Relaxed structures from a DFT study of one Ar atom in amorphous Ta2O5

They can include metastable forms, forms that only their symmetry keeps from distorting, and reference structures, such as a clean host or a free molecule. Many lattices were held, and may come from another functional. Learned potentials proposed many of the starting structures, and made any amorphous part.

A cell of the film with one added Ar (1 Ar, 75 O and 30 Ta atoms), relaxed in r2SCAN+rVV10:
106
Lattice="11.4141 -0.3485 -0.2164 -0.3485 11.3218 0.1298 -0.2164 0.1297 11.1286" pbc="T T T"
Ta 9.733 8.219 -0.088
O 3.367 2.235 0.033
O 9.56 10.356 0.025
O 10.368 6.466 0.141
O 8.615 4.299 0.265
Ta 0.327 0.059 0.546
Ta 5.003 10.036 0.519
Ta 8.564 0.56 0.552
O 6.13 5.503 0.717
O 6.846 10.743 1.048
O -0.09 3.688 1.157
Ta 6.904 3.805 1.347
Ta 10.346 4.901 1.309
O 7.811 2.053 1.372
O 8.617 8.249 1.413
O 10.302 0.761 1.511
O 5.208 3.026 1.574
O 4.61 -0.118 1.823
O 5.063 8.587 1.803
O 1.492 1.681 1.941
Ta 3.36 2.564 1.945
O 2.758 4.289 2.153
O 0.589 10.462 2.23
O 0.561 5.898 2.285
Ta -0.061 2.512 2.782
O 9.877 3.51 2.806
O 9.261 5.921 2.784
O 2.143 7.95 2.817
Ta 2.371 6.036 2.935
O 10.827 8.025 2.941
O 4.258 6.358 3.04
O 7.242 4.301 3.063
Ta 8.987 7.88 3.296
Ta 5.292 7.938 3.535
O 3.766 1.792 3.587
Ta 1.093 9.299 3.646
O 7.078 7.456 3.701
Ta 4.609 -0.014 3.759
O 8.702 9.808 3.82
O 10.635 0.986 4.019
O 5.401 9.803 4.049
O 2.588 10.393 4.038
O 0.855 3.41 4.178
Ta 8.871 4.512 4.224
O 6.267 1.076 4.28
O 2.05 5.761 4.753
O 8.453 2.835 4.965
O -0.152 10.106 5.018
O 10.564 4.856 5.115
Ta 9.593 10.845 5.063
O 9.499 7.56 5.236
O 4.156 7.912 5.188
O 7.874 5.45 5.557
O 1.307 8.169 5.602
Ta 7.02 1.889 5.722
O 4.312 0.001 5.826
Ta 0.809 4.378 5.878
O 8.624 0.519 6.041
O 5.684 3.164 6.143
Ar 1.485 0.811 6.249
O 2.555 3.377 6.212
Ta 2.943 6.996 6.239
O 4.177 5.491 6.353
Ta -0.282 8.815 6.671
O 9.852 9.865 6.746
Ta 8.611 6.615 6.844
Ta 4.114 3.733 7.063
O 7.36 7.904 7.124
O -0.037 3.408 7.197
O 1.527 5.709 7.21
O 6.531 0.722 7.285
O 10.379 7.034 7.494
O 8.011 2.654 7.734
Ta 4.425 11.234 7.68
O 5.215 9.531 7.905
O 3.109 7.442 8.049
Ta 8.553 0.702 8.085
O 4.259 1.848 8.111
O 0.785 9.381 8.084
O 10.35 1.012 8.19
O 8.206 5.356 8.299
O 7.712 10.311 8.73
O 2.753 10.79 8.663
O 1.809 2.13 8.768
O 3.856 4.601 8.782
Ta 6.641 8.67 8.854
Ta 0.099 2.91 9.108
O 5.869 6.82 9.131
Ta 2.124 6.063 9.218
Ta 8.145 3.788 9.299
O 9.976 3.587 9.489
O 1.058 4.575 9.598
O 8.423 8.025 9.632
Ta 3.179 1.234 9.709
Ta 1.631 9.469 9.834
O 8.175 1.466 9.944
O 1.23 7.543 9.929
O 6.267 3.875 9.968
O 4.884 0.271 10.164
Ta 5.126 5.506 10.152
O 5.942 9.089 10.515
O -0.015 1.76 10.645
O 3.38 6.089 10.687
O 3.203 9.278 10.848
O 1.513 11.324 10.759
O -0.1 9.589 10.875

A cell of the film with one added Ar (1 Ar, 75 O and 30 Ta atoms), relaxed in r2SCAN+rVV10:
106
Lattice="11.4141 -0.3485 -0.2164 -0.3485 11.3218 0.1298 -0.2164 0.1297 11.1286" pbc="T T T"
O 9.576 10.355 0
O 10.35 6.468 0.124
O 8.659 4.279 0.2
Ta 8.589 0.537 0.52
Ta 5.01 10.037 0.525
Ta 0.342 0.051 0.557
O 6.137 5.515 0.7
O 6.876 10.717 0.996
O -0.068 3.709 1.129
Ta 6.933 3.769 1.223
O 7.817 2.024 1.333
Ta 10.359 4.908 1.293
O 8.643 8.264 1.429
O 10.311 0.761 1.508
O 5.204 3.024 1.474
O 4.666 -0.115 1.84
O 5.159 8.656 1.838
O 1.494 1.698 1.879
Ta 3.345 2.631 1.861
O 2.757 4.364 2.078
O 0.556 5.942 2.25
O 0.566 10.505 2.279
Ta -0.037 2.518 2.756
O 9.919 3.514 2.786
O 9.306 5.958 2.791
O 2.068 8.001 2.844
O 7.39 4.293 2.897
Ta 2.352 6.095 2.918
O 4.195 6.549 2.917
O 10.826 8.092 3.04
Ta 8.989 7.893 3.317
O 3.692 1.793 3.487
Ta 5.303 8.017 3.581
O 7.078 7.491 3.745
Ta 1.088 9.361 3.707
Ta 4.598 0.055 3.764
O 8.75 9.841 3.835
O 10.679 1.031 4.04
O 2.614 10.416 4.042
O 0.918 3.428 4.119
Ar 4.983 4.278 4.126
O 5.398 9.858 4.111
Ta 8.911 4.513 4.196
O 6.168 1.19 4.382
O 2.09 5.768 4.747
O 8.409 2.863 4.944
O 10.597 4.817 5.097
O -0.067 10.24 5.135
Ta 9.619 10.89 5.077
O 4.153 7.872 5.22
O 9.509 7.583 5.256
O 7.889 5.47 5.496
O 1.289 8.188 5.652
O 4.23 0.051 5.838
Ta 7.031 1.93 5.813
Ta 0.852 4.324 5.858
O 8.612 0.543 6.03
O 2.565 3.296 6.218
Ta 2.914 6.986 6.273
O 5.776 3.199 6.459
O 4.128 5.487 6.506
Ta -0.299 8.85 6.716
Ta 8.614 6.61 6.821
O 9.799 9.876 6.758
O -0.025 3.335 7.14
O 7.348 7.877 7.112
Ta 4.084 3.696 7.156
O 1.511 5.671 7.207
O 6.523 0.67 7.305
O 10.363 7.046 7.513
O 8.056 2.599 7.716
Ta 4.401 11.205 7.668
O 5.198 9.493 7.855
Ta 8.563 0.635 8.081
O 4.247 1.805 8.136
O 3.028 7.457 8.091
O 10.359 0.942 8.175
O 0.726 9.41 8.152
O 8.206 5.32 8.252
O 1.774 1.98 8.665
O 7.694 10.261 8.733
O 2.762 10.721 8.683
Ta 6.604 8.634 8.835
O 3.811 4.523 8.871
Ta 0.117 2.839 9.057
O 5.839 6.78 9.093
Ta 2.09 6.039 9.237
Ta 8.17 3.764 9.263
O 9.993 3.543 9.421
O 1.074 4.5 9.57
O 8.381 7.999 9.645
Ta 3.155 1.192 9.703
O 8.187 1.439 9.915
Ta 1.634 9.421 9.877
O 6.292 3.861 9.991
O 1.183 7.501 9.969
O 4.857 0.278 10.186
Ta 5.11 5.495 10.159
O 5.891 9.061 10.483
O -0.003 1.739 10.626
O 3.37 6.109 10.681
O 1.522 11.286 10.788
O 3.195 9.249 10.909
O -0.091 9.561 10.928
Ta 9.499 8.347 11.029
O 3.08 2.405 11.089

A cell of the film with one added Ar (1 Ar, 75 O and 30 Ta atoms), relaxed in r2SCAN+rVV10:
106
Lattice="11.4141 -0.3485 -0.2164 -0.3485 11.3218 0.1298 -0.2164 0.1297 11.1286" pbc="T T T"
O 9.597 10.376 -0.03
O 3.439 2.29 0.074
O 10.31 6.397 0.123
O 5.446 4.407 0.339
Ta 8.607 0.457 0.49
Ta 0.375 0.088 0.581
Ta 4.994 10.078 0.561
Ar 6.891 6.677 0.913
O -0.052 3.757 1.104
O 6.87 10.745 1.142
O 7.998 1.98 1.445
Ta 6.818 3.468 1.409
Ta 10.647 5.049 1.447
O 10.348 0.728 1.529
O 8.908 8.399 1.466
O 4.559 -0.111 1.887
O 1.48 1.655 1.863
O 5.082 8.669 1.927
Ta 3.375 2.489 2.004
O 5.301 2.531 1.99
O 2.953 4.28 2.176
O 0.65 10.402 2.234
O 0.811 5.968 2.289
Ta -0.043 2.533 2.742
O 9.958 3.581 2.747
O 9.37 5.987 2.795
O 7.335 4.393 2.897
O 2.316 7.92 2.871
Ta 2.7 6.043 2.981
O 4.532 6.354 3.107
O 10.986 7.932 3.078
Ta 9.124 7.96 3.35
O 3.535 1.701 3.698
Ta 5.417 8.077 3.658
Ta 1.198 9.273 3.666
Ta 4.607 0.05 3.797
O 7.22 7.602 3.758
O 8.878 9.884 3.801
O 10.735 1.099 4.06
O 0.975 3.426 4.07
O 2.705 10.284 4.094
Ta 8.926 4.55 4.185
O 5.474 9.882 4.203
O 6.248 1.099 4.258
O 8.437 2.86 4.837
O 2.232 5.718 4.75
O 10.641 4.776 5.055
O 0.031 10.235 5.065
Ta 9.72 10.925 5.074
O 4.217 7.896 5.239
O 9.61 7.668 5.268
O 7.988 5.542 5.505
O 1.367 8.165 5.62
Ta 7.063 1.901 5.686
O 4.195 0.063 5.848
Ta 0.919 4.289 5.842
O 8.649 0.51 5.967
O 5.689 3.143 6.022
O 2.659 3.366 6.268
Ta 2.969 6.99 6.272
O 4.253 5.519 6.496
Ta -0.177 8.908 6.69
Ta 8.682 6.722 6.824
O 9.948 9.953 6.75
O 0.026 3.308 7.115
Ta 4.254 3.739 7.132
O 1.477 5.718 7.139
O 7.356 7.926 7.118
O 6.52 0.639 7.199
O 10.431 7.168 7.536
O 7.956 2.559 7.569
Ta 4.406 11.246 7.657
O 5.144 9.504 7.904
Ta 8.508 0.617 8.043
O 3.008 7.468 8.068
O 0.876 9.492 8.09
O 10.306 0.968 8.153
O 4.282 1.832 8.154
O 8.321 5.468 8.235
O 7.718 10.209 8.595
O 5.879 4.08 8.713
O 2.805 10.827 8.746
O 1.755 2.127 8.812
O 3.425 4.574 8.761
Ta 6.549 8.622 8.849
Ta 7.943 3.839 9.043
Ta -0.016 2.877 9.063
Ta 1.911 6.07 9.172
O 5.803 6.849 9.215
O 9.747 3.424 9.334
O 0.78 4.63 9.556
Ta 3.164 1.291 9.727
O 8.368 8.053 9.696
O 8.023 1.276 9.888
Ta 4.863 5.362 9.873
O 1.123 7.616 9.918
Ta 1.675 9.492 9.865
O 4.864 0.344 10.321
O 5.945 9.218 10.508
O -0.062 1.748 10.624
O 3.239 6.166 10.558
O 1.549 11.353 10.808
O 7.664 4.126 10.912
O 3.221 9.268 10.911
O -0.069 9.623 10.873
Ta 9.593 8.358 10.982

A cell of the film with one added Ar (1 Ar, 75 O and 30 Ta atoms), relaxed in r2SCAN+rVV10:
106
Lattice="11.4141 -0.3485 -0.2164 -0.3485 11.3218 0.1298 -0.2164 0.1297 11.1286" pbc="T T T"
O 3.423 2.377 -0.038
Ta 9.752 8.391 0.106
O 9.541 10.482 0.139
O 10.47 6.595 0.236
O 6.144 4.864 0.408
Ta 8.558 0.705 0.496
Ta 0.372 0.17 0.648
Ta 4.957 10.2 0.566
O 8.717 4.253 0.778
O 6.797 10.901 0.948
O 0.01 3.768 1.164
Ta 10.419 5.011 1.332
O 10.354 0.918 1.492
Ta 7.082 3.607 1.617
O 8.736 8.187 1.623
O 4.439 0.093 1.826
O 7.957 1.908 1.818
O 5.331 2.793 1.767
O 1.525 1.573 1.862
Ta 3.498 2.483 1.935
O 4.87 8.781 1.88
O 2.876 4.22 2.177
O 0.404 10.33 2.293
O 0.668 5.886 2.413
Ta 0.075 2.588 2.714
O 9.352 5.911 2.789
O 10.043 3.568 2.927
O 2.206 7.897 2.927
Ta 2.465 5.946 3.004
O 4.338 6.383 3.047
O 7.258 4.367 3.24
O 10.843 7.864 3.313
Ta 8.916 7.699 3.539
O 6.964 7.765 3.633
Ta 5.154 8.084 3.57
O 8.9 9.775 3.571
O 3.568 1.832 3.687
Ta 1.044 9.191 3.66
Ta 4.42 0.051 3.79
O 10.793 1.031 3.959
O 2.471 10.39 4.02
O 6.107 1.172 4.089
O 0.978 3.426 4.186
O 5.266 9.925 4.164
Ta 9.04 4.465 4.28
O 2.164 5.708 4.839
Ta 9.725 10.83 4.799
O 8.216 6.106 4.967
O 8.432 2.899 5.057
O 10.655 4.876 5.25
O 0.013 10.202 5.19
O 4.104 7.929 5.27
O 8.539 0.374 5.523
O 9.499 8.025 5.469
Ta 6.968 1.78 5.559
O 4.072 0.047 5.846
O 1.287 8.123 5.828
Ta 0.908 4.275 5.924
O 5.75 3.092 6.153
O 2.663 3.325 6.295
Ta 2.983 6.921 6.336
O 4.289 5.482 6.479
Ta -0.212 8.909 6.748
Ta 8.731 6.6 6.771
O 9.764 10.204 6.779
O 6.504 0.445 6.941
O -0.022 3.256 7.144
Ta 4.229 3.702 7.145
O 8.317 4.816 7.327
O 1.539 5.642 7.263
O 8.113 2.087 7.444
O 7.447 7.715 7.42
Ta 8.84 0.135 7.5
O 10.413 7.083 7.547
Ta 4.373 11.216 7.632
O 5.151 9.487 7.949
O 4.301 1.801 8.108
O 3.088 7.387 8.134
O 0.601 9.634 8.22
O 10.225 0.966 8.327
O 1.717 2.096 8.725
Ta 7.973 3.415 8.694
O 2.735 10.787 8.699
O 3.587 4.527 8.808
O 7.583 10.379 8.806
O 6.087 3.997 8.92
Ta 6.532 8.683 8.977
Ta -0.004 2.913 9.106
O 5.707 6.88 9.236
O 9.743 3.544 9.257
Ta 2.019 6.046 9.273
O 0.86 4.603 9.634
Ta 3.121 1.305 9.689
Ar 8.214 5.818 9.808
O 1.205 7.619 9.924
O 8.369 8.323 9.881
Ta 1.61 9.541 9.917
Ta 5.013 5.363 9.981
O 4.819 0.349 10.204
O 7.864 1.93 10.179
O -0.043 1.82 10.648
O 5.829 9.125 10.613
O 1.881 0.106 10.704
O 3.332 6.026 10.683
O 3.161 9.368 10.923
O -0.088 9.708 10.965

A cell of the film (75 O and 30 Ta atoms), relaxed in r2SCAN+rVV10:
105
Lattice="11.4141 -0.3485 -0.2164 -0.3485 11.3218 0.1298 -0.2164 0.1297 11.1286" pbc="T T T"
O 3.318 2.278 -0.015
O 9.568 10.369 0.01
O 10.352 6.477 0.137
O 8.63 4.296 0.251
Ta 5.008 10.028 0.525
Ta 0.335 0.055 0.558
Ta 8.569 0.563 0.552
O 6.141 5.514 0.69
O 6.858 10.732 1.033
O -0.08 3.707 1.15
Ta 6.911 3.813 1.322
Ta 10.354 4.917 1.311
O 7.804 2.053 1.367
O 8.661 8.278 1.442
O 10.301 0.765 1.523
O 5.204 3.043 1.516
O 4.627 -0.111 1.824
O 5.078 8.6 1.83
O 1.499 1.685 1.926
Ta 3.357 2.597 1.907
O 2.765 4.321 2.132
O 0.571 5.932 2.259
O 0.56 10.464 2.258
Ta -0.049 2.524 2.769
O 9.881 3.521 2.795
O 9.274 5.943 2.792
Ta 2.374 6.062 2.935
O 2.151 7.978 2.858
O 7.251 4.312 3.038
O 10.849 8.044 3.045
O 4.261 6.38 3.055
Ta 9 7.898 3.327
O 3.784 1.831 3.546
Ta 5.297 7.958 3.565
Ta 4.615 0.023 3.749
O 7.089 7.493 3.734
Ta 1.106 9.332 3.691
O 8.764 9.834 3.845
O 2.597 10.435 4.026
O 10.683 1.025 4.052
O 0.88 3.44 4.135
O 5.381 9.82 4.08
Ta 8.874 4.517 4.217
O 6.274 1.085 4.281
O 2.033 5.763 4.745
O 8.445 2.844 4.958
O 10.567 4.835 5.112
O -0.056 10.219 5.114
Ta 9.634 10.883 5.092
O 4.162 7.905 5.221
O 9.513 7.58 5.265
O 7.891 5.466 5.552
O 1.308 8.178 5.627
Ta 7.022 1.895 5.728
O 4.248 0.062 5.817
Ta 0.81 4.341 5.871
O 8.627 0.532 6.045
O 5.669 3.153 6.143
O 2.518 3.278 6.214
Ta 2.927 6.978 6.234
O 4.134 5.446 6.32
Ta -0.276 8.84 6.701
O 9.843 9.873 6.767
Ta 8.626 6.621 6.853
Ta 4.082 3.696 7.043
O 7.365 7.902 7.126
O -0.056 3.354 7.162
O 1.518 5.67 7.2
O 6.514 0.705 7.269
O 10.386 7.048 7.518
O 7.991 2.644 7.729
Ta 4.396 11.233 7.656
O 5.197 9.526 7.874
O 3.104 7.396 8.049
Ta 8.527 0.69 8.092
O 4.259 1.837 8.127
O 0.781 9.393 8.117
O 10.327 0.972 8.196
O 8.221 5.351 8.298
O 1.763 1.982 8.681
O 7.678 10.305 8.735
O 2.761 10.758 8.673
O 3.853 4.576 8.759
Ta 6.61 8.662 8.838
Ta 0.107 2.852 9.073
O 5.851 6.806 9.103
Ta 2.119 6.026 9.212
Ta 8.159 3.781 9.293
O 9.985 3.546 9.458
O 1.082 4.504 9.564
O 8.392 8.031 9.642
Ta 3.165 1.221 9.705
O 8.168 1.466 9.945
O 1.236 7.515 9.928
Ta 1.637 9.447 9.861
O 6.276 3.864 9.966
Ta 5.127 5.485 10.131
O 4.856 0.27 10.192
O 5.916 9.072 10.505
O 0.001 1.751 10.647
O 3.377 6.049 10.676
O 1.527 11.302 10.79
O 3.205 9.253 10.875
O -0.096 9.574 10.895
Ta 9.506 8.361 11.032

A cell of the film with one added Ar (1 Ar, 75 O and 30 Ta atoms), relaxed in r2SCAN+rVV10:
106
Lattice="10.9757 0.3254 0.1783 0.3258 10.6961 0.3065 0.1779 0.3026 11.4036" pbc="T T T"
Ta 8.612 6.438 0.329
O 10.545 2.42 0.427
O 1.539 10.478 0.375
O 1.082 4.448 0.458
O 7.245 2.137 0.628
Ta 4.276 5.991 0.788
O 10.347 6.91 1.136
O 2.293 7.075 1.424
O 7.548 7.65 1.434
O 6.625 10.24 1.395
Ta 0.428 0.712 1.534
O 3.359 4.558 1.453
O 9.371 0.694 1.595
O 4.711 1.641 1.716
O 7.924 5.159 1.736
O 1.695 2.043 1.774
Ta 5.991 8.602 1.938
O 4.062 9.069 2.115
Ta 1.744 3.873 2.285
O 5.131 6.54 2.509
Ta 2.451 8.37 2.839
O 1.552 9.99 2.921
O 10.994 4.884 2.959
Ta 8.659 1.059 3.408
O 6.799 1.163 3.43
O 8.707 3.034 3.433
O 3.333 3.104 3.444
Ta 5.098 2.094 3.522
O 6.097 3.703 3.464
Ta 7.821 4.64 3.475
O 10.717 1.424 3.56
O 0.743 7.458 3.561
O 2.114 5.169 3.796
O 6.115 8.641 3.874
O 9.032 9.88 4.225
O 9.179 5.939 4.268
O 3.381 7.688 4.292
Ta 11.198 6.168 4.415
O 4.71 0.285 4.633
O 1.172 2.834 4.583
Ta 4.983 6.634 4.583
O 6.831 5.945 4.745
Ta 2.758 3.817 5.236
Ta 0.257 1.227 5.296
O 9.079 1.191 5.353
O 4.437 2.555 5.386
O 4.111 5.222 5.403
Ta 6.106 9.397 5.701
O 2.101 0.763 5.802
O 0.995 5.076 5.93
O 7.916 8.347 6.048
O 8.497 4.341 6.136
O 10.281 7.15 6.059
O 5.291 7.707 6.091
Ta 9.326 9.941 6.13
O 11.165 10.285 6.099
Ta 8.384 6.354 6.164
Ta 3.856 0.981 6.432
O 7.349 10.706 6.464
Ar 2.449 8.731 6.698
O 10.623 2.573 6.888
O 2.867 3.093 7.075
O 4.92 9.949 7.153
O 6.939 6.246 7.444
O 8.178 2.093 7.618
Ta 0.316 6.048 7.591
O 2.309 6.276 7.634
O 5.323 1.7 7.76
Ta 9.279 3.681 7.806
O 9.368 5.819 7.858
Ta 6.967 0.783 8.081
O 9.105 10.19 8.144
O 10.951 8.192 8.248
O 3.108 0.908 8.346
O 11.152 4.465 8.509
O 4.737 4.559 8.505
O 0.712 10.544 8.827
Ta 3.458 2.794 8.961
O 7.642 4.124 8.951
Ta 3.471 5.936 8.983
O 4.986 7.185 8.999
Ta 6.5 5.527 9.123
O 6.696 9.652 9.051
Ta 10.279 9.45 9.543
O 2.503 4.335 9.623
O 3.287 9.258 9.594
O 9.771 2.85 9.661
O 0.681 6.038 9.721
O 1.773 2.13 9.854
Ta 5.151 9.055 9.887
Ta 2.136 10.767 9.913
O 7.206 1.249 9.957
Ta 0.334 3.889 10.303
O 7.51 6.544 10.326
O 4.691 2.567 10.383
O 9.294 8.211 10.492
O 0.901 8.619 10.583
O 3.099 6.653 10.725
O 9.778 10.854 10.845
O 5.098 10.687 10.899
O 9.735 5.124 11.004
O 5.418 5.341 10.973
Ta 9.003 1.843 11.127
Ta 1.129 6.943 11.365
Ta 5.789 1.442 11.491
O 5.365 8.104 11.572

A cell of the film with one added Ar (1 Ar, 75 O and 30 Ta atoms), relaxed in r2SCAN+rVV10:
106
Lattice="10.9757 0.3254 0.1783 0.3258 10.6961 0.3065 0.1779 0.3026 11.4036" pbc="T T T"
O 10.583 2.432 0.377
O 1.126 4.407 0.394
O 1.499 10.521 0.372
O 7.185 2.211 0.573
Ta 4.304 6.005 0.759
O 10.375 6.677 1.052
O 6.647 10.219 1.346
O 3.394 4.552 1.399
O 2.313 7.076 1.41
O 7.512 7.544 1.429
Ta 0.384 0.732 1.556
O 9.289 0.979 1.679
O 4.699 1.597 1.714
O 7.956 5.068 1.704
O 1.668 2.031 1.803
Ta 6.021 8.59 1.935
Ar 9.965 9.056 1.984
O 4.094 9.056 2.126
Ta 1.785 3.877 2.226
O 5.093 6.542 2.518
Ta 2.484 8.371 2.849
O 1.585 9.984 2.88
O 11.033 4.821 2.967
O 6.806 1.194 3.446
O 3.333 3.104 3.398
Ta 8.664 1.11 3.546
Ta 5.088 2.082 3.51
O 6.083 3.701 3.45
Ta 7.798 4.65 3.474
O 10.743 1.355 3.637
O 8.718 3.071 3.616
O 0.794 7.409 3.565
O 2.134 5.137 3.777
O 6.153 8.646 3.872
Ta 0.242 5.812 4.237
O 9.19 5.947 4.242
O 8.966 9.922 4.337
O 3.375 7.756 4.368
O 4.725 0.261 4.635
Ta 4.957 6.634 4.593
O 1.229 2.726 4.711
O 6.829 5.956 4.719
Ta 2.755 3.794 5.215
Ta 0.272 1.135 5.386
O 4.383 2.507 5.353
O 4.121 5.216 5.425
O 9.143 1.139 5.478
Ta 6.107 9.387 5.704
O 2.085 0.579 5.892
O 1.037 5.098 5.936
O 10.298 7.16 6.035
O 8.517 4.344 6.124
Ta 8.391 6.346 6.146
O 5.319 7.684 6.097
O 7.928 8.322 6.096
O 11.204 10.16 6.148
Ta 9.358 9.865 6.222
Ta 3.836 0.928 6.441
O 7.334 10.678 6.496
O 10.64 2.535 6.945
O 2.862 3.069 7.055
O 4.851 9.882 7.137
O 6.929 6.207 7.405
O 8.145 2.134 7.595
Ta 0.318 6.106 7.578
O 2.285 6.595 7.581
O 5.304 1.695 7.735
Ta 9.291 3.693 7.794
O 9.371 5.845 7.841
Ta 6.969 0.807 8.076
O 9.084 10.244 8.205
O 10.824 8.231 8.258
O 3.12 0.926 8.369
O 11.161 4.498 8.456
O 4.709 4.612 8.46
Ta 3.479 2.834 8.923
O 7.649 4.129 8.947
Ta 3.437 6.03 8.888
O 0.695 10.552 8.882
O 4.989 7.201 8.98
O 6.656 9.674 9.043
Ta 6.488 5.52 9.09
O 2.488 4.397 9.49
O 9.79 2.837 9.62
O 3.245 9.261 9.581
Ta 10.244 9.472 9.623
O 0.697 6.062 9.674
O 1.787 2.186 9.84
O 7.199 1.252 9.95
Ta 5.12 9.081 9.878
Ta 2.141 10.802 9.927
Ta 0.374 3.868 10.236
O 7.538 6.555 10.249
O 4.692 2.599 10.368
O 9.264 8.249 10.587
O 0.858 8.595 10.618
O 3.122 6.64 10.682
O 9.73 5.075 10.912
O 5.048 10.709 10.892
O 9.767 10.911 10.924
O 5.482 5.357 10.981
Ta 8.985 1.922 11.131
Ta 1.162 6.909 11.344
Ta 5.776 1.45 11.475
O 5.361 8.123 11.554
Ta 8.778 6.644 11.687

A cell of the film with one added Ar (1 Ar, 75 O and 30 Ta atoms), relaxed in r2SCAN+rVV10:
106
Lattice="10.9757 0.3254 0.1783 0.3258 10.6961 0.3065 0.1779 0.3026 11.4036" pbc="T T T"
O 1.095 4.501 0.438
O 10.517 2.457 0.515
O 1.553 10.515 0.458
O 7.218 2.125 0.619
Ta 4.331 6.01 0.736
O 10.382 6.956 1.099
O 3.349 4.643 1.45
O 2.356 7.173 1.374
O 7.567 7.678 1.38
O 6.605 10.242 1.4
Ta 0.418 0.771 1.596
O 9.349 0.713 1.663
O 4.656 1.574 1.681
O 7.963 5.176 1.657
O 1.66 2.128 1.805
Ta 5.987 8.601 1.958
O 4.088 9.111 2.118
Ta 1.743 3.964 2.261
O 5.14 6.561 2.476
Ta 2.46 8.447 2.852
O 10.984 4.943 2.957
O 1.62 10.099 3.018
O 5.997 3.717 3.24
Ta 5.042 2.09 3.432
O 3.291 3.171 3.388
Ta 7.715 4.677 3.378
O 0.749 7.497 3.386
Ta 8.632 1.089 3.513
O 6.754 1.215 3.505
O 10.684 1.491 3.598
O 8.602 3.076 3.564
O 2.031 5.164 3.891
O 6.094 8.589 3.883
O 8.909 9.87 4.169
O 9.144 5.845 4.328
O 3.334 7.708 4.306
Ta 11.126 6.285 4.377
Ta 4.938 6.6 4.572
O 6.799 5.917 4.69
O 1.187 2.73 4.802
O 4.996 10.858 4.977
Ta 2.726 3.755 5.222
Ta 0.256 1.02 5.336
O 4.209 2.367 5.281
O 9.139 1.045 5.395
O 4.131 5.15 5.37
O 10.059 7.69 5.669
Ta 6.021 9.334 5.731
O 2.066 0.495 5.88
O 0.721 5.353 5.978
O 7.73 8.293 6.05
Ta 9.393 9.627 6.003
O 11.243 10.09 5.96
Ar 6.492 3.447 6.094
O 5.214 7.613 6.101
Ta 8.427 6.436 6.176
Ta 3.793 0.837 6.468
O 8.942 4.51 6.48
O 7.315 10.608 6.466
O 10.741 2.294 7.032
O 2.88 3.087 7.086
O 4.832 9.803 7.24
O 6.958 6.116 7.406
O 2.415 6.444 7.548
O 5.338 1.535 7.731
O 8.253 1.896 7.675
Ta 0.356 6.204 7.742
O 9.444 6.612 7.816
Ta 9.401 3.384 7.891
Ta 6.958 0.613 8.049
O 9.163 10.013 8.022
O 11.3 8.392 8.231
O 3.071 0.906 8.391
O 4.761 4.543 8.513
O 10.971 4.569 8.545
Ta 3.502 5.96 8.911
O 0.707 10.649 8.9
Ta 3.41 2.802 8.97
O 7.782 4.108 8.963
O 5.049 7.156 8.99
Ta 6.568 5.458 9.111
O 6.762 9.545 9.076
O 2.449 4.372 9.525
Ta 10.33 9.502 9.482
O 3.274 9.237 9.573
O 0.736 6.107 9.722
O 9.85 2.784 9.772
Ta 5.139 9.011 9.834
O 1.766 2.151 9.915
O 7.19 1.19 9.958
Ta 2.142 10.745 9.989
Ta 0.325 3.908 10.336
O 7.542 6.564 10.272
O 4.675 2.569 10.369
O 9.405 8.183 10.391
O 0.965 8.714 10.611
O 3.134 6.636 10.679
O 5.099 10.669 10.83
O 9.756 10.816 10.859
O 9.76 5.161 11.004
O 5.497 5.313 10.989
Ta 8.997 1.79 11.21
Ta 5.784 1.402 11.42
Ta 1.188 7.037 11.382
O 5.36 8.125 11.549
Ta 8.816 6.808 11.674
